Computed properties of Nb6InS8 (P3)

The starting structure is a guess, made by putting other elements into another crystal's structure, and relaxing or resizing it with learned potentials.

Our DFT code relaxed the cell in PBEsol, with our DFT code's soft PAW datasets, plane waves to 420 eV, Gaussian smearing of 0.1 eV. A copy was also relaxed with the machine-learned potential PET-OMat-S and r2SCAN (our DFT code).

Computing times, on virtual CPUs of a shared AMD EPYC server
Method | k-points | One run
PBEsol (our DFT code) | 4×4×10 | 78 s on 1 CPU
r2SCAN (our DFT code) | 4×4×10 | 64 s on 1 CPU
r2SCAN-L (VASP) | 4×4×10 | not given
HSE06 (our DFT code) | 4×4×10 | 82 s on 8 CPUs
HSEsol (our DFT code) | 4×4×10 | 1.7 min on 8 CPUs
PET-OMat-S | n/a | under 1 s on 1 CPU
One run is the wall time to compute the 15-atom cell from scratch, at fixed geometry with those k-points, plus any analysis of its bands, orbitals and charges, which differs between methods.

The formation energy's elemental references include the S8 molecule. The density of states is a broadened average over interpolated bands, and can be 20% or more from the value at the Fermi level itself.

Property | PBEsol | PET-OMat-S | r2SCAN
Formation energy (eV/atom) | −1.173 | −1.027 | −1.247
Bulk modulus (GPa) | 110 | n/a | 99
Density of states within 0.4 eV of E_F (states/eV per atom) | 0.35 | n/a | 0.29
Shear modulus (GPa) | 66 | n/a | 64

The tight-binding model GFN1-xTB has no result, as its cell changes shape by over a third as it relaxes.

At 0 K, PBEsol finds no imaginary vibration at the zone centre, though PET-OMat-S finds a vibration that is very soft or unstable. r2SCAN-L in the program VASP relaxes the crystal into a higher symmetry, or very nearly so.

The crystal is trigonal (P3). Its primitive cell in fractional coordinates:
a, b, c = 9.545, 9.545, 3.338 Å; α, β, γ = 90°, 90°, 120°
S 0.3333 0.6667 0.3544
S 0.6667 0.3333 0.8529
S 0.0578 0.7142 0.8517
S 0.2858 0.3436 0.8517
S 0.6564 0.9422 0.8517
S 0.3435 0.0578 0.3556
S 0.9422 0.2856 0.3556
S 0.7144 0.6565 0.3556
Nb 0.1135 0.4864 0.8544
Nb 0.5136 0.6271 0.8544
Nb 0.3729 0.8865 0.8544
Nb 0.4866 0.3731 0.3529
Nb 0.6269 0.1135 0.3529
Nb 0.8865 0.5134 0.3529
In 0 0 0.0807